Relaxed point defects in ZnGeIn2N4 (I-42m)

Each is one defect in a periodic cell, named by the atoms that it adds and removes. Nearby atoms may have rearranged, and its site needn't be the most stable one. Unless it was free, the lattice is the bulk crystal's, which may come from another functional.

Ge in place of one N atom (Ge9In16N31Zn8, charge +2, atomic moments summing to 0.7 μB), loosely relaxed in r2SCAN:
64
Lattice="-9.5481 0 0 0 -9.5481 0 -4.774 -4.774 9.3954" pbc="T T T"
Zn -1.027 -9.54 0.03
Ge -2.478 -2.487 0.025
Ge -7.062 -2.353 0.087
Ge -8.321 -9.016 0.433
N -3.46 -8.242 1.05
N -6.066 -6.076 1.011
N -1.221 -6.049 1
N -3.568 -3.586 1.056
N -8.242 -3.441 1.056
N -5.933 -1.242 1.109
N -1.497 -1.396 1.193
In -4.785 -7.151 2.342
In -7.151 -4.779 2.329
In -2.374 -4.794 2.346
In -9.633 -7.194 2.385
In -9.54 -2.36 2.368
In -4.703 -2.415 2.43
In -2.485 -9.519 2.491
In -7.049 -9.685 2.601
N -8.419 -5.941 3.597
N -3.648 -5.902 3.648
N -10.667 -3.666 3.631
N -10.666 -8.45 3.704
N -5.842 -8.403 3.712
N -5.869 -3.697 3.662
N -8.441 -10.73 3.768
N -3.679 -10.653 3.775
Ge -9.554 -4.797 4.628
Zn -11.905 -11.937 4.722
Ge -9.528 -9.544 4.737
Zn -7.135 -7.154 4.712
Zn -2.402 -7.139 4.713
Ge -4.742 -4.792 4.701
Zn -7.095 -2.431 4.718
Ge -4.76 -9.503 4.799
N -8.429 -3.694 5.633
N -10.665 -10.631 5.745
N -8.409 -8.414 5.742
N -10.633 -5.912 5.695
N -3.644 -3.666 5.743
N -5.885 -10.649 5.77
N -3.668 -8.333 5.818
N -5.843 -5.895 5.761
In -9.413 -11.871 6.922
In -7.243 -4.825 6.921
In -4.745 -11.932 7.038
In -11.908 -9.482 7.027
In -9.537 -7.157 7.033
In -11.808 -4.709 6.962
In -7.107 -9.486 7.053
In -4.728 -7.034 7.177
N -10.607 -13.017 8.213
N -6.246 -12.935 8.201
N -13.012 -10.768 8.294
N -8.296 -10.714 8.332
N -10.823 -8.214 8.363
N -6.002 -8.235 8.403
N -8.252 -6.063 8.359
N -12.895 -5.819 8.531
Ge -11.78 -11.892 9.169
Zn -9.48 -14.295 9.383
Ge -7.232 -11.827 9.374
Zn -14.255 -9.521 9.388
Zn -9.599 -9.54 9.378

Ge in place of one N atom (Ge9In16N31Zn8, charge +4, atomic moments summing to 0.7 μB), loosely relaxed in r2SCAN:
64
Lattice="-9.5481 0 0 0 -9.5481 0 -4.774 -4.774 9.3954" pbc="T T T"
Ge -6.828 -7.177 0.037
Zn -0.024 -4.591 0.032
Ge -7.148 -2.389 0.006
Ge -9.475 -7.482 0.171
N -3.539 -8.281 1.031
N -1.193 -6.164 0.975
N -8.269 -3.485 1.043
N -3.496 -3.52 1.05
N -6.065 -1.252 1.034
N -5.935 -5.965 1.066
N -1.334 -1.331 1.077
In -2.421 -9.555 2.334
In -7.136 -9.489 2.335
In -7.143 -4.748 2.343
In -4.782 -2.381 2.348
In -4.737 -7.148 2.394
In -2.383 -4.736 2.379
In -9.528 -2.382 2.377
In -9.667 -7.092 2.786
N -3.67 -10.661 3.646
N -8.444 -10.602 3.619
N -10.762 -8.509 3.74
N -5.882 -8.391 3.655
N -3.605 -5.9 3.663
N -8.363 -5.83 3.711
N -10.626 -3.664 3.653
N -5.873 -3.66 3.652
Zn -7.163 -2.366 4.627
Zn -2.366 -2.373 4.646
Ge -9.558 -9.571 4.736
Ge -4.773 -9.529 4.655
Zn -7.123 -7.163 4.728
Ge -4.756 -4.787 4.662
Ge -9.527 -4.726 4.741
Zn -2.43 -7.158 4.776
N -5.943 -10.6 5.66
N -8.455 -8.417 5.719
N -10.64 -5.877 5.728
N -5.856 -5.874 5.735
N -3.605 -3.686 5.671
N -8.38 -3.63 5.734
N -10.692 -10.687 5.754
N -3.668 -8.47 5.764
In -4.785 -11.919 6.735
In -9.516 -11.926 6.991
In -7.169 -9.519 7.014
In -9.556 -7.162 7.04
In -4.78 -7.181 7.007
In -11.919 -4.763 7.018
In -7.154 -4.803 7.017
In -11.944 -9.561 7.051
N -10.721 -13.105 8.323
N -6.064 -12.861 8.307
N -8.343 -10.743 8.322
N -10.854 -8.287 8.347
N -6.055 -8.27 8.34
N -13.018 -6.056 8.321
N -8.255 -6.054 8.342
N -13.105 -11.082 8.507
Zn -4.87 -5.216 9.325
Ge -7.372 -11.887 9.367
Zn -9.534 -9.459 9.369
Ge -7.194 -7.198 9.383
Zn -9.519 -4.837 9.385

Ge in place of one Zn atom (Ge9In16N32Zn7, charge +2), loosely relaxed in r2SCAN:
64
Lattice="-9.5481 0 0 0 -9.5481 0 -4.774 -4.774 9.3954" pbc="T T T"
Ge -2.374 -7.175 0.039
Ge -7.174 -2.375 0.041
N -8.377 -8.375 0.986
N -3.49 -8.294 1.04
N -6.089 -6.086 1.031
N -1.256 -6.059 1.04
N -8.297 -3.489 1.04
N -3.463 -3.461 1.03
N -6.061 -1.253 1.041
N -1.174 -1.172 0.985
In -4.778 -7.166 2.34
In -7.167 -4.777 2.341
In -2.384 -4.772 2.341
In -4.772 -2.383 2.341
In -7.154 -9.568 2.39
In -2.397 -9.529 2.389
In -9.569 -7.153 2.39
In -9.53 -2.396 2.389
N -3.659 -5.892 3.635
N -5.891 -3.659 3.633
N -8.442 -10.657 3.677
N -3.659 -10.666 3.656
N -10.657 -8.442 3.677
N -5.891 -8.432 3.654
N -8.433 -5.89 3.656
N -10.666 -3.659 3.654
Zn -11.932 -11.932 4.698
Ge -9.549 -9.549 4.728
Ge -4.774 -9.549 4.697
Zn -7.166 -7.165 4.698
Zn -2.392 -7.159 4.689
Ge -9.549 -4.775 4.698
Ge -4.774 -4.776 4.665
Zn -7.159 -2.391 4.687
N -5.896 -10.662 5.737
N -3.658 -8.429 5.737
N -10.669 -5.892 5.737
N -5.886 -5.88 5.714
N -8.436 -3.653 5.737
N -3.669 -3.665 5.714
N -10.668 -10.664 5.757
N -8.435 -8.43 5.757
In -4.757 -11.927 7.002
In -4.795 -7.168 7.002
In -11.929 -4.754 7.001
In -7.172 -4.792 7.002
In -9.551 -11.94 7.053
In -11.943 -9.548 7.052
In -7.158 -9.547 7.053
In -9.551 -7.155 7.052
N -10.837 -13.071 8.353
N -5.951 -13.147 8.407
N -8.237 -10.86 8.36
N -13.071 -10.835 8.351
N -6.027 -8.261 8.352
N -10.862 -8.237 8.36
N -13.147 -5.951 8.404
N -8.263 -6.027 8.351
Ge -11.952 -11.951 9.354
Zn -9.549 -9.549 9.393
Zn -4.775 -9.549 9.391
Ge -7.147 -7.146 9.353
Zn -9.549 -4.775 9.391
Ge -4.774 -4.775 9.39

Ge in place of one In atom (Ge9In15N32Zn8, charge +1), relaxed in r2SCAN:
64
Lattice="-9.5481 0 0 0 -9.5481 0 -4.774 -4.774 9.3954" pbc="T T T"
Zn -4.779 -9.545 0
Zn -0.02 -9.544 0.019
Ge -2.353 -7.206 0.02
Ge -7.196 -7.117 0.019
Zn -9.53 -4.779 0.019
Zn -4.77 -4.778 0
Ge -7.169 -2.382 0.01
Ge -2.38 -2.394 0.009
N -3.501 -8.279 1.039
N -6.052 -6.04 1.039
N -3.49 -3.519 1.047
N -6.063 -1.252 1.047
N -8.278 -3.496 1.052
N -1.275 -1.275 1.052
N -8.388 -8.141 1.184
N -1.165 -6.18 1.184
In -2.371 -9.529 2.34
Ge -9.548 -7.159 2.346
In -4.775 -7.16 2.336
In -7.18 -4.789 2.34
In -4.775 -2.387 2.348
In -7.176 -9.531 2.352
In -2.373 -4.791 2.352
In -9.55 -2.386 2.357
N -10.526 -8.324 3.51
N -8.569 -5.997 3.511
N -3.64 -10.645 3.647
N -5.883 -8.433 3.642
N -3.666 -5.888 3.643
N -5.908 -3.676 3.647
N -8.428 -10.659 3.654
N -10.669 -3.663 3.652
Ge -9.506 -9.516 4.674
Ge -4.767 -9.539 4.686
Zn -7.164 -7.18 4.673
Zn -2.383 -7.14 4.673
Ge -9.594 -4.81 4.674
Ge -4.78 -4.782 4.687
Zn -7.165 -2.392 4.687
Zn -2.384 -2.382 4.685
N -5.885 -10.655 5.721
N -10.647 -10.618 5.706
N -8.424 -8.414 5.74
N -3.641 -8.417 5.714
N -10.677 -5.904 5.744
N -5.91 -5.9 5.716
N -8.455 -3.704 5.705
N -3.666 -3.663 5.722
In -9.549 -11.935 7.043
In -4.776 -11.934 7.024
In -7.151 -9.551 7.044
In -11.933 -9.536 7.042
In -4.774 -7.16 7.046
In -11.948 -4.769 7.047
In -7.166 -4.784 7.043
In -9.55 -7.161 7.063
N -6.029 -13.061 8.347
N -13.069 -10.809 8.346
N -10.865 -13.029 8.383
N -8.231 -10.841 8.38
N -10.828 -8.271 8.366
N -6.036 -8.295 8.375
N -8.27 -6.053 8.365
N -13.062 -6.027 8.376

In in place of one N atom (Ge8In17N31Zn8, charge +2), relaxed in r2SCAN:
64
Lattice="-9.5481 0 0 0 -9.5481 0 -4.774 -4.774 9.3954" pbc="T T T"
Ge -2.379 -7.156 0.031
In -9.081 -8.014 0.627
N -3.482 -8.271 1.036
N -5.998 -5.967 0.97
N -8.267 -3.469 1.021
N -6.103 -1.203 1.029
N -1.111 -6.149 1.084
N -3.553 -3.548 1.052
N -1.407 -1.42 1.125
In -4.797 -7.144 2.293
In -7.156 -4.766 2.303
In -2.369 -4.751 2.342
In -4.82 -2.367 2.328
In -2.412 -9.553 2.362
In -7.294 -9.539 2.368
In -9.529 -2.417 2.384
In -9.782 -7.031 2.973
N -3.688 -10.677 3.635
N -5.933 -8.417 3.576
N -3.681 -5.865 3.602
N -5.904 -3.659 3.63
N -8.45 -10.711 3.707
N -8.364 -5.783 3.747
N -10.652 -3.66 3.675
N -10.827 -8.536 3.859
Ge -4.813 -9.542 4.617
Zn -2.395 -11.922 4.683
Ge -9.542 -9.607 4.747
Zn -7.114 -7.154 4.697
Zn -2.52 -7.077 4.736
Ge -4.78 -4.753 4.662
Zn -7.131 -2.397 4.681
Ge -9.513 -4.67 4.773
N -3.729 -8.398 5.637
N -5.913 -10.634 5.683
N -8.435 -8.419 5.714
N -10.655 -5.851 5.708
N -5.879 -5.863 5.727
N -3.663 -3.655 5.704
N -10.653 -10.702 5.759
N -8.363 -3.621 5.795
In -4.723 -11.85 6.938
In -11.887 -9.401 6.886
In -7.147 -9.533 7.013
In -4.817 -7.223 6.964
In -9.524 -7.109 7.011
In -11.926 -4.72 7.023
In -9.473 -11.889 7.052
In -7.114 -4.77 7.064
N -13.016 -10.615 8.157
N -10.753 -13.012 8.293
N -10.782 -8.233 8.314
N -13.015 -6.104 8.263
N -5.904 -13.029 8.428
N -8.194 -10.802 8.373
N -6.065 -8.27 8.363
N -8.266 -6.024 8.361
Ge -11.823 -11.726 9.172
Zn -5.015 -5.491 9.202
Zn -14.265 -9.49 9.343
Zn -9.526 -9.514 9.346
Zn -9.557 -14.297 9.385
Ge -11.9 -7.167 9.377
Ge -7.261 -7.236 9.39

In in place of one N atom (Ge8In17N31Zn8, charge +4), relaxed in r2SCAN:
64
Lattice="-9.5481 0 0 0 -9.5481 0 -4.774 -4.774 9.3954" pbc="T T T"
Ge -2.456 -7.155 0.014
Zn -9.555 -4.657 0.019
Zn -4.738 -0.038 0.006
In -9.132 -7.688 0.445
N -3.508 -8.288 1.034
N -8.272 -3.484 1.028
N -6.097 -1.224 1.008
N -1.182 -6.139 1.069
N -5.935 -5.961 1.072
N -3.526 -3.511 1.053
N -1.356 -1.362 1.084
In -2.424 -9.576 2.344
In -7.212 -9.533 2.335
In -7.167 -4.743 2.34
In -4.816 -2.368 2.332
In -4.735 -7.173 2.373
In -2.402 -4.722 2.37
In -9.54 -2.401 2.365
In -9.831 -6.967 2.955
N -3.691 -10.675 3.64
N -8.46 -10.64 3.638
N -5.929 -8.414 3.606
N -3.641 -5.885 3.648
N -5.889 -3.658 3.637
N -8.367 -5.798 3.741
N -10.644 -3.652 3.668
N -10.801 -8.534 3.781
Ge -4.813 -9.554 4.633
Zn -7.141 -2.369 4.639
Ge -9.558 -9.585 4.736
Zn -7.139 -7.163 4.712
Ge -4.778 -4.772 4.664
Zn -2.396 -2.376 4.668
Zn -2.499 -7.138 4.774
Ge -9.522 -4.681 4.762
N -5.935 -10.626 5.687
N -3.716 -8.458 5.707
N -8.454 -8.424 5.717
N -10.645 -5.869 5.711
N -5.877 -5.879 5.721
N -3.644 -3.668 5.69
N -10.678 -10.698 5.758
N -8.356 -3.622 5.752
In -4.785 -11.913 6.851
In -9.453 -11.902 6.986
In -11.934 -9.491 6.964
In -7.169 -9.525 7.02
In -4.815 -7.21 6.981
In -9.551 -7.148 7.029
In -11.936 -4.758 7.001
In -7.145 -4.802 7.028
N -10.726 -13.076 8.309
N -10.832 -8.285 8.332
N -13.028 -6.085 8.276
N -8.265 -6.049 8.344
N -5.962 -13.01 8.395
N -13.028 -10.895 8.379
N -8.258 -10.796 8.361
N -6.06 -8.283 8.355
Ge -11.496 -11.679 9.161
Zn -5 -5.323 9.178
Zn -9.491 -9.462 9.362
Ge -11.928 -7.169 9.375
Ge -7.219 -7.213 9.384

In in place of one N atom (Ge8In17N31Zn8, charge -2), loosely relaxed in r2SCAN:
64
Lattice="-9.5481 0 0 0 -9.5481 0 -4.774 -4.774 9.3954" pbc="T T T"
Zn -4.741 -9.488 0.013
Ge -2.405 -7.003 0.045
Zn -4.761 -4.8 0.004
Zn -9.522 -4.74 0.014
Ge -2.503 -2.503 0.032
Zn -9.461 -1.233 0.03
In -9.089 -8.453 0.377
N -6.003 -5.997 1.04
N -6.041 -1.238 1.009
N -3.443 -8.224 1.054
N -1.3 -5.898 1.109
N -3.614 -3.556 1.076
N -8.236 -3.467 1.067
N -1.413 -1.594 1.219
In -7.298 -9.509 2.285
In -2.28 -9.512 2.319
In -4.77 -7.15 2.345
In -7.15 -4.799 2.373
In -2.425 -4.695 2.427
In -4.799 -2.342 2.354
In -9.588 -7.09 2.525
In -9.491 -2.468 2.532
N -3.625 -10.642 3.605
N -5.931 -8.425 3.591
N -8.413 -10.665 3.744
N -3.689 -5.859 3.688
N -5.888 -3.637 3.666
N -10.73 -8.409 3.803
N -8.431 -5.815 3.751
N -10.671 -3.672 3.778
Ge -4.776 -9.536 4.594
Zn -11.941 -11.892 4.725
Zn -7.128 -11.939 4.732
Ge -9.542 -9.521 4.729
Zn -11.955 -7.077 4.739
Zn -7.162 -7.144 4.679
Ge -4.78 -4.734 4.723
Ge -9.535 -4.745 4.814
N -3.68 -8.426 5.613
N -10.646 -10.648 5.743
N -5.874 -10.615 5.674
N -8.411 -8.4 5.745
N -5.913 -5.839 5.75
N -10.672 -5.844 5.813
N -8.367 -3.655 5.797
N -3.652 -3.638 5.762
In -11.884 -9.401 6.945
In -4.855 -7.269 6.884
In -9.482 -11.886 7.019
In -4.705 -11.792 6.991
In -7.146 -9.553 7.016
In -9.491 -7.103 7.05
In -11.978 -4.745 7.155
In -7.068 -4.703 7.161
N -12.863 -6.456 8.1
N -10.706 -12.997 8.303
N -6.062 -12.767 8.326
N -12.983 -10.615 8.252
N -10.664 -8.329 8.334
N -8.286 -10.739 8.353
N -6.065 -8.269 8.361
N -8.234 -6.02 8.403
Ge -11.869 -11.819 9.293
Ge -11.776 -7.274 9.378

In in place of one N atom (Ge8In17N31Zn8, charge +3, atomic moments summing to 0.7 μB), loosely relaxed in r2SCAN:
64
Lattice="-9.5481 0 0 0 -9.5481 0 -4.774 -4.774 9.3954" pbc="T T T"
Ge -2.418 -7.158 0.019
In -9.117 -7.833 0.51
N -3.494 -8.279 1.035
N -5.953 -5.963 1.016
N -8.27 -3.479 1.02
N -6.103 -1.21 1.019
N -1.142 -6.148 1.077
N -3.535 -3.523 1.054
N -1.37 -1.383 1.097
In -4.76 -7.157 2.341
In -7.156 -4.757 2.318
In -4.822 -2.364 2.331
In -2.416 -9.567 2.352
In -7.262 -9.529 2.351
In -2.387 -4.734 2.359
In -9.532 -2.408 2.371
In -9.821 -6.994 2.994
N -3.689 -10.676 3.637
N -5.93 -8.415 3.592
N -3.655 -5.877 3.632
N -5.896 -3.66 3.632
N -8.456 -10.677 3.678
N -8.364 -5.788 3.745
N -10.646 -3.654 3.669
N -10.82 -8.54 3.826
Ge -4.815 -9.552 4.625
Zn -2.395 -11.921 4.674
Ge -9.554 -9.598 4.746
Zn -7.13 -7.16 4.704
Ge -4.778 -4.762 4.662
Zn -7.134 -2.384 4.661
Zn -2.509 -7.115 4.769
Ge -9.518 -4.673 4.767
N -5.923 -10.634 5.689
N -8.447 -8.423 5.717
N -3.724 -8.435 5.679
N -10.647 -5.859 5.711
N -5.877 -5.872 5.723
N -3.652 -3.661 5.693
N -10.669 -10.7 5.766
N -8.361 -3.619 5.773
In -4.753 -11.887 6.892
In -11.921 -9.459 6.941
In -9.459 -11.891 7.019
In -7.156 -9.53 7.013
In -4.816 -7.214 6.971
In -9.541 -7.132 7.021
In -7.134 -4.79 7.04
In -11.932 -4.738 7.007
N -10.726 -13.049 8.287
N -13.032 -10.759 8.27
N -10.811 -8.259 8.324
N -13.02 -6.093 8.266
N -5.94 -13.022 8.399
N -8.223 -10.795 8.37
N -6.063 -8.276 8.356
N -8.267 -6.038 8.353
Ge -11.653 -11.731 9.183
Zn -5.007 -5.385 9.175
Zn -14.296 -9.465 9.368
Zn -9.505 -9.482 9.351
Ge -11.917 -7.165 9.376
Ge -7.233 -7.22 9.387
Zn -9.534 -4.78 9.393

In in place of one N atom (Ge8In17N31Zn8, charge +1, atomic moments summing to 0.7 μB), loosely relaxed in r2SCAN:
64
Lattice="-9.5481 0 0 0 -9.5481 0 -4.774 -4.774 9.3954" pbc="T T T"
Ge -2.371 -7.148 0.034
In -9.066 -8.054 0.653
N -3.475 -8.269 1.038
N -5.989 -5.968 0.974
N -8.264 -3.471 1.021
N -3.567 -3.539 1.047
N -6.09 -1.211 1.024
N -1.145 -6.093 1.073
N -1.409 -1.429 1.123
In -4.789 -7.144 2.299
In -7.159 -4.775 2.304
In -2.38 -4.736 2.337
In -4.818 -2.361 2.331
In -7.275 -9.531 2.358
In -2.394 -9.547 2.363
In -9.526 -2.414 2.382
In -9.82 -7.027 2.93
N -3.681 -10.671 3.637
N -5.924 -8.415 3.587
N -3.679 -5.861 3.611
N -5.905 -3.658 3.627
N -8.445 -10.703 3.703
N -8.384 -5.799 3.736
N -10.656 -3.654 3.676
N -10.834 -8.529 3.882
Ge -4.805 -9.539 4.625
Zn -2.393 -11.921 4.686
Ge -9.542 -9.602 4.747
Zn -7.126 -7.156 4.69
Ge -4.783 -4.751 4.664
Zn -7.13 -2.393 4.679
Zn -2.52 -7.074 4.75
Ge -9.521 -4.679 4.763
N -5.906 -10.637 5.685
N -8.431 -8.422 5.719
N -3.723 -8.401 5.655
N -10.657 -5.851 5.714
N -5.884 -5.866 5.719
N -3.663 -3.654 5.706
N -10.647 -10.706 5.759
N -8.364 -3.628 5.775
In -11.885 -9.417 6.896
In -9.46 -11.892 7.04
In -4.727 -11.853 6.952
In -7.142 -9.536 7.015
In -4.823 -7.218 6.963
In -9.524 -7.113 7.01
In -11.925 -4.719 7.028
In -7.117 -4.764 7.056
N -13.007 -10.633 8.175
N -10.729 -13.017 8.28
N -10.786 -8.233 8.311
N -13.022 -6.098 8.27
N -5.906 -13.033 8.425
N -8.195 -10.805 8.368
N -6.064 -8.268 8.362
N -8.266 -6.024 8.355
Ge -11.806 -11.752 9.183
Zn -5.049 -5.476 9.177
Zn -9.528 -9.515 9.341
Zn -9.551 -14.298 9.386
Zn -14.27 -9.495 9.35
Ge -11.899 -7.165 9.377
Ge -7.266 -7.237 9.387

In in place of one N atom (Ge8In17N31Zn8, charge -1, atomic moments summing to 0.7 μB), loosely relaxed in r2SCAN:
64
Lattice="-9.5481 0 0 0 -9.5481 0 -4.774 -4.774 9.3954" pbc="T T T"
Zn -4.74 -9.483 0.009
Zn -9.53 -4.73 0.015
Ge -2.502 -2.486 0.031
Zn -9.448 -1.249 0.046
Ge -2.387 -7.02 0.06
In -9.04 -8.447 0.416
N -6.018 -6.002 1.025
N -6.022 -1.249 1.001
N -3.447 -8.224 1.06
N -1.301 -5.893 1.111
N -3.603 -3.557 1.068
N -8.242 -3.451 1.061
N -1.408 -1.548 1.208
In -7.297 -9.572 2.294
In -2.303 -9.506 2.346
In -4.782 -7.151 2.34
In -7.157 -4.792 2.361
In -2.427 -4.697 2.43
In -4.793 -2.355 2.353
In -9.601 -7.072 2.537
In -9.504 -2.462 2.536
N -3.637 -10.65 3.613
N -5.95 -8.44 3.573
N -3.698 -5.863 3.682
N -8.424 -5.809 3.748
N -5.892 -3.642 3.661
N -8.421 -10.678 3.761
N -10.73 -8.405 3.806
N -10.672 -3.672 3.78
Ge -4.794 -9.545 4.594
Zn -11.947 -11.897 4.73
Zn -7.128 -11.948 4.735
Ge -9.542 -9.52 4.733
Zn -7.164 -7.145 4.676
Zn -2.411 -7.074 4.735
Ge -4.787 -4.738 4.719
Ge -9.525 -4.742 4.816
N -3.696 -8.423 5.599
N -10.648 -10.648 5.742
N -5.884 -10.621 5.687
N -8.411 -8.398 5.746
N -5.917 -5.842 5.749
N -10.669 -5.845 5.805
N -8.357 -3.658 5.809
N -3.663 -3.641 5.763
In -11.894 -9.4 6.924
In -4.845 -7.259 6.882
In -9.476 -11.88 7.013
In -4.713 -11.803 7
In -7.143 -9.536 7.022
In -9.494 -7.103 7.048
In -11.961 -4.736 7.134
In -7.061 -4.711 7.169
N -12.869 -6.416 8.111
N -13 -10.597 8.237
N -10.707 -12.987 8.296
N -8.255 -10.761 8.347
N -10.676 -8.333 8.321
N -6.007 -12.825 8.392
N -6.059 -8.248 8.362
N -8.24 -6.016 8.399
Ge -11.872 -11.795 9.249
Zn -9.523 -9.581 9.381
Ge -11.772 -7.269 9.372

In in place of one Zn atom (Ge8In17N32Zn7, charge +1), loosely relaxed in r2SCAN:
64
Lattice="-9.5481 0 0 0 -9.5481 0 -4.774 -4.774 9.3954" pbc="T T T"
Ge -2.412 -7.139 0.003
Ge -7.138 -2.412 0.004
N -3.5 -8.275 1.037
N -6.041 -6.038 1.037
N -1.275 -6.05 1.036
N -8.279 -3.497 1.036
N -3.513 -3.51 1.039
N -6.052 -1.271 1.036
N -8.24 -8.238 1.089
N -1.312 -1.309 1.088
In -4.774 -7.153 2.349
In -7.155 -4.773 2.349
In -2.397 -4.776 2.35
In -4.777 -2.395 2.349
In -7.13 -9.558 2.384
In -2.42 -9.538 2.384
In -9.56 -7.128 2.384
In -9.539 -2.419 2.383
N -8.438 -10.66 3.653
N -3.674 -10.673 3.663
N -10.659 -8.438 3.652
N -5.875 -8.425 3.662
N -8.425 -5.875 3.663
N -3.661 -5.889 3.662
N -10.672 -3.674 3.662
N -5.89 -3.661 3.66
Ge -9.548 -9.549 4.698
Ge -4.774 -9.549 4.697
Zn -7.162 -7.161 4.692
Zn -2.388 -7.162 4.694
Ge -9.548 -4.775 4.697
Ge -4.775 -4.774 4.695
Zn -7.163 -2.387 4.694
Zn -2.388 -2.387 4.692
N -10.666 -10.662 5.731
N -5.902 -10.648 5.729
N -8.436 -8.432 5.73
N -3.652 -8.445 5.729
N -10.652 -5.898 5.729
N -5.889 -5.884 5.739
N -3.665 -3.661 5.739
N -8.449 -3.647 5.729
In -9.552 -11.928 7.043
In -4.765 -11.902 7.007
In -11.93 -9.55 7.043
In -7.171 -9.546 7.043
In -9.548 -7.169 7.043
In -4.786 -7.193 7.008
In -11.904 -4.763 7.007
In -7.197 -4.784 7.008
N -6.089 -13.009 8.302
N -13.01 -6.087 8.303
N -10.827 -13.051 8.356
N -13.051 -10.826 8.355
N -8.286 -10.813 8.352
N -10.813 -8.285 8.354
N -6.049 -8.271 8.356
N -8.272 -6.048 8.356
Ge -11.914 -11.914 9.39
Zn -9.55 -9.55 9.392
Zn -4.776 -9.55 9.391
Ge -7.185 -7.186 9.391
Zn -9.549 -4.775 9.391
In -4.775 -4.775 9.389

In in place of one Ge atom (Ge7In17N32Zn8, charge -1), relaxed in r2SCAN:
64
Lattice="-9.5481 0 0 0 -9.5481 0 -4.774 -4.774 9.3954" pbc="T T T"
Zn -9.547 -9.548 0.013
Ge -7.167 -7.166 0.008
Ge -2.381 -2.381 0.008
N -3.527 -8.257 1.004
N -6.047 -6.044 1.033
N -1.288 -6.021 1.005
N -8.261 -3.522 1.003
N -3.503 -3.5 1.034
N -6.025 -1.285 1.005
N -8.277 -8.274 1.054
N -1.274 -1.271 1.054
In -7.134 -9.564 2.325
In -2.418 -9.53 2.322
In -4.769 -7.157 2.34
In -9.564 -7.131 2.324
In -7.159 -4.767 2.339
In -2.391 -4.779 2.341
In -9.531 -2.415 2.323
In -4.781 -2.389 2.34
N -8.291 -10.805 3.55
N -10.809 -8.288 3.546
N -3.672 -10.664 3.645
N -5.875 -8.432 3.643
N -8.432 -5.875 3.645
N -3.678 -5.871 3.647
N -10.664 -3.672 3.643
N -5.871 -3.677 3.645
In -9.55 -9.546 4.694
Ge -4.774 -9.548 4.696
Zn -7.129 -7.127 4.699
Zn -2.421 -7.128 4.684
Ge -9.548 -4.773 4.696
Ge -4.774 -4.773 4.695
Zn -7.13 -2.42 4.683
Zn -2.42 -2.418 4.697
N -5.88 -10.664 5.744
N -3.674 -8.43 5.746
N -10.667 -5.874 5.746
N -5.874 -5.869 5.743
N -8.434 -3.667 5.746
N -3.679 -3.673 5.742
N -10.811 -10.804 5.839
N -8.291 -8.285 5.839
In -4.769 -11.937 7.049
In -11.94 -4.765 7.049
In -9.567 -11.959 7.065
In -11.964 -9.564 7.066
In -7.135 -9.53 7.064
In -4.782 -7.156 7.05
In -9.531 -7.13 7.065
In -7.159 -4.778 7.05
N -8.275 -10.82 8.336
N -10.82 -8.274 8.335
N -10.836 -13.07 8.384
N -6.046 -13.05 8.358
N -13.073 -10.836 8.384
N -6.025 -8.26 8.384
N -13.049 -6.046 8.356
N -8.259 -6.022 8.385
Ge -7.166 -11.928 9.382
Zn -9.547 -9.546 9.375
Zn -4.775 -9.547 9.39
Ge -11.927 -7.166 9.382
Zn -9.549 -4.773 9.389
